Relaxed structures: Fm-3m Th(111) on P-3m1 BaMg2Sb2(0001)

7 cells of Th(111) on 4 of BaMg2Sb2(0001), with [3-1-2] along [11-20]; the film is strained by +1.7% and +1.7% in the plane and +1.2% along its normal. The learned potential PET-MAD placed the film on the substrate, for up to three pairs of terminations. DFT then relaxed up to 6 Å on each side of the interface, with the rest of the substrate held and the rest of the film rigid, and the same atoms of each slab alone.

The interface (Ba12Mg24Sb24Th28), relaxed in r2SCAN+rVV10:
88
Lattice="9.5518 0 0 -4.7759 8.2721 0 0 0 48" pbc="T T F"
Mg 2.383 1.381 7.411
Mg 7.159 1.381 7.411
Mg -0.004 5.517 7.411
Mg 4.771 5.517 7.411
Sb -0.002 2.758 7.944
Sb 4.774 2.758 7.944
Sb -2.39 6.894 7.944
Sb 2.386 6.894 7.944
Ba 0.001 0.003 10.249
Ba 4.777 0.003 10.249
Ba -2.387 4.139 10.249
Ba 2.389 4.139 10.249
Sb 2.388 1.379 12.431
Sb 7.164 1.379 12.431
Sb 0 5.515 12.431
Sb 4.776 5.515 12.431
Mg 0 2.757 13.309
Mg 4.776 2.757 13.309
Mg -2.388 6.893 13.309
Mg 2.388 6.893 13.309
Mg 2.388 1.379 15.327
Mg 7.164 1.379 15.327
Mg 0 5.515 15.327
Mg 4.776 5.515 15.327
Sb 0 2.757 16.204
Sb 4.776 2.757 16.204
Sb -2.388 6.893 16.204
Sb 2.388 6.893 16.204
Ba 0 0 18.392
Ba 4.776 0 18.392
Ba -2.388 4.136 18.392
Ba 2.388 4.136 18.392
Sb 2.388 1.379 20.58
Sb 7.164 1.379 20.58
Sb 0 5.515 20.58
Sb 4.776 5.515 20.58
Mg 0 2.757 21.457
Mg 4.776 2.757 21.457
Mg -2.388 6.893 21.457
Mg 2.388 6.893 21.457
Mg 2.388 1.379 23.476
Mg 7.164 1.379 23.476
Mg 0 5.515 23.476
Mg 4.776 5.515 23.476
Sb 0 2.757 24.353
Sb 4.776 2.757 24.353
Sb -2.388 6.893 24.353
Sb 2.388 6.893 24.353
Ba -2.364 4.182 26.511
Ba -0.051 8.248 26.502
Ba -4.749 8.256 26.502
Ba 2.388 4.159 26.606
Sb 7.089 1.355 28.442
Sb 2.268 1.448 28.943
Sb 4.918 5.518 28.916
Sb 0.151 5.531 29.136
Mg -0.291 2.7 29.391
Mg -2.276 6.979 29.394
Mg 2.595 7.035 29.449
Mg 4.829 2.678 29.45
Th 7.074 1.744 31.919
Th -4.487 7.839 31.866
Th 3.682 0.732 32.031
Th -1.754 5.285 32.139
Th 1.095 3.118 32.176
Th 4.347 4.317 32.201
Th 1.534 6.582 32.406
Th -1.114 3.39 34.938
Th 1.631 1.013 34.981
Th 5.054 2.205 34.951
Th 5.708 5.802 34.986
Th -0.449 6.965 35.05
Th 3.046 8.149 34.975
Th 2.316 4.552 35.097
Th 5.75 0.267 37.832
Th -0.391 1.449 37.832
Th 3.021 2.631 37.832
Th 6.432 3.812 37.832
Th 0.292 4.994 37.832
Th 3.703 6.176 37.832
Th -2.438 7.357 37.832
Th 3.695 0.667 40.597
Th 7.106 1.849 40.597
Th 0.966 3.03 40.597
Th 4.377 4.212 40.597
Th -1.763 5.394 40.597
Th 1.648 6.575 40.597
Th 5.059 7.757 40.597

The strained slab of Fm-3m Th(111) alone (Th28), relaxed in r2SCAN+rVV10:
28
Lattice="9.5518 0 0 -4.7759 8.2721 0 0 0 21.6" pbc="T T F"
Th 4.113 0.816 6.592
Th 7.527 1.999 6.593
Th 1.385 3.184 6.592
Th 4.792 4.36 6.591
Th -1.343 5.539 6.592
Th 2.069 6.726 6.592
Th -4.074 7.911 6.592
Th 2.069 1.179 9.404
Th 5.481 2.36 9.404
Th -0.659 3.54 9.406
Th 2.752 4.723 9.406
Th -3.389 5.905 9.401
Th 0.022 7.086 9.403
Th 3.433 8.268 9.405
Th 6.185 0.396 12.241
Th 0.044 1.578 12.241
Th 3.456 2.76 12.241
Th 6.867 3.942 12.241
Th 0.727 5.123 12.241
Th 4.138 6.305 12.241
Th -2.002 7.487 12.241
Th 4.13 0.796 15.007
Th 7.541 1.978 15.007
Th 1.401 3.159 15.007
Th 4.812 4.341 15.007
Th -1.328 5.523 15.007
Th 2.083 6.705 15.007
Th -4.057 7.886 15.007
